Relaxed crystal structures

K2LiLuCl6 (Fm-3m), relaxed in r2SCAN+rVV10:
{"group": "Fm-3m", "cell": {"a": 10.083}, "sites": [["K", "8c", 0.25, 0.25, 0.25], ["Li", "4a", 0, 0, 0], ["Lu", "4b", 0.5, 0.5, 0.5], ["Cl", "24e", 0.2471, 0, 0]]}

Rb2LiLaCl6 (P21/c), relaxed in r2SCAN+rVV10:
{"group": "P2_1/n", "cell": {"a": 7.335, "b": 7.468, "c": 10.478, "beta": 90.43}, "sites": [["Rb", "4e", 0.5123, 0.9526, 0.2487], ["Li", "2d", 0, 0, 0.5], ["La", "2a", 0, 0, 0], ["Cl", "4e", 0.064, 0.009, 0.2604], ["Cl", "4e", 0.6978, 0.217, 0.0341], ["Cl", "4e", 0.2165, 0.3005, 0.9678]]}

LiGa2BrCl6 (P1), relaxed in r2SCAN+rVV10:
{"group": "P1", "cell": {"a": 5.44, "b": 6.444, "c": 8.337, "alpha": 82.02, "beta": 90.14, "gamma": 65.05}, "sites": [["Li", "1a", 0.179, 0.143, 0.786], ["Ga", "1a", 0.3513, 0.8689, 0.2013], ["Ga", "1a", 0.4757, 0.5659, 0.6476], ["Br", "1a", 0.1378, 0.7163, 0.426], ["Cl", "1a", 0.0154, 1.0002, 0.0136], ["Cl", "1a", 0.7018, 0.5791, 0.1495], ["Cl", "1a", 0.4168, 0.1413, 0.2842], ["Cl", "1a", 0.8347, 0.2906, 0.5729], ["Cl", "1a", 0.5732, 0.8418, 0.7083], ["Cl", "1a", 0.2996, 0.4361, 0.849]]}

LiGa2BrCl6 (Cc), relaxed in r2SCAN+rVV10:
{"group": "Cc", "cell": {"a": 16.523, "b": 6.502, "c": 9.73, "beta": 94.08}, "sites": [["Li", "4a", 0.536, 0.6604, 0.554], ["Ga", "4a", 0.8997, 0.1535, 0.8395], ["Ga", "4a", 0.6786, 0.3212, 0.7643], ["Br", "4a", 0.7908, 0.3398, 0.9407], ["Cl", "4a", 0.9979, 0.1846, 1.0021], ["Cl", "4a", 0.9302, 0.333, 0.6612], ["Cl", "4a", 0.8657, 0.8417, 0.8024], ["Cl", "4a", 0.7172, 0.1654, 0.5881], ["Cl", "4a", 0.6466, 0.643, 0.7258], ["Cl", "4a", 0.5811, 0.162, 0.8604]]}

LiGa2BrCl6 (C2), relaxed in r2SCAN+rVV10:
{"group": "C2", "cell": {"a": 8.326, "b": 9.516, "c": 9.223, "beta": 130.79}, "sites": [["Li", "2a", 0, 0, 0], ["Br", "2b", 0, -0.0252, 0.5], ["Ga", "4c", 0.8776, 0.136, 0.2404], ["Cl", "4c", 1.1519, 0.1863, 0.2709], ["Cl", "4c", 0.7164, 0.2993, 0.2647], ["Cl", "4c", -0.1918, 0.5041, 0.0139]]}

LiGa2BrCl6 (Fdd2), relaxed in r2SCAN+rVV10:
{"group": "Fdd2", "cell": {"a": 16.821, "b": 7.164, "c": 21.02}, "sites": [["Li", "8a", 0, 0, 0.7925], ["Br", "8a", 0, 0, 0.0106], ["Ga", "16b", 0.1078, 0.9241, 0.9361], ["Cl", "16b", 0.1001, 0.1265, 0.8587], ["Cl", "16b", 0.0946, 0.641, 0.9079], ["Cl", "16b", 0.2164, 0.9766, 0.9889]]}

LiGa2BrCl6 (Cc), relaxed in r2SCAN+rVV10:
{"group": "Cc", "cell": {"a": 17.354, "b": 6.681, "c": 12.185, "beta": 125.9}, "sites": [["Li", "4a", 0.2924, 0.0421, 0.585], ["Br", "4a", 0.0122, 0.8276, 0.9919], ["Ga", "4a", 0.5454, 0.1581, 0.8448], ["Ga", "4a", 0.8426, 0.7553, 0.8748], ["Cl", "4a", 0.4259, 0.2317, 0.6376], ["Cl", "4a", 0.8228, 0.4523, 0.7957], ["Cl", "4a", 0.5647, 0.8458, 0.8865], ["Cl", "4a", 0.7554, 0.9544, 0.7088], ["Cl", "4a", 0.6652, 0.3219, 0.8757], ["Cl", "4a", 0.8229, 0.7806, 0.0336]]}

LiAl2BrCl6 (Cc), relaxed in r2SCAN+rVV10:
{"group": "Cc", "cell": {"a": 17.271, "b": 6.742, "c": 12.166, "beta": 126.09}, "sites": [["Li", "4a", 0.2924, 0.037, 0.585], ["Br", "4a", 0.0107, 0.8198, 0.9926], ["Al", "4a", 0.5438, 0.1559, 0.8462], ["Al", "4a", 0.8406, 0.7601, 0.8753], ["Cl", "4a", 0.4264, 0.2305, 0.6419], ["Cl", "4a", 0.8163, 0.4666, 0.7938], ["Cl", "4a", 0.5602, 0.8506, 0.8848], ["Cl", "4a", 0.7584, 0.9653, 0.7183], ["Cl", "4a", 0.665, 0.3107, 0.8827], ["Cl", "4a", 0.8223, 0.7804, 0.0332]]}
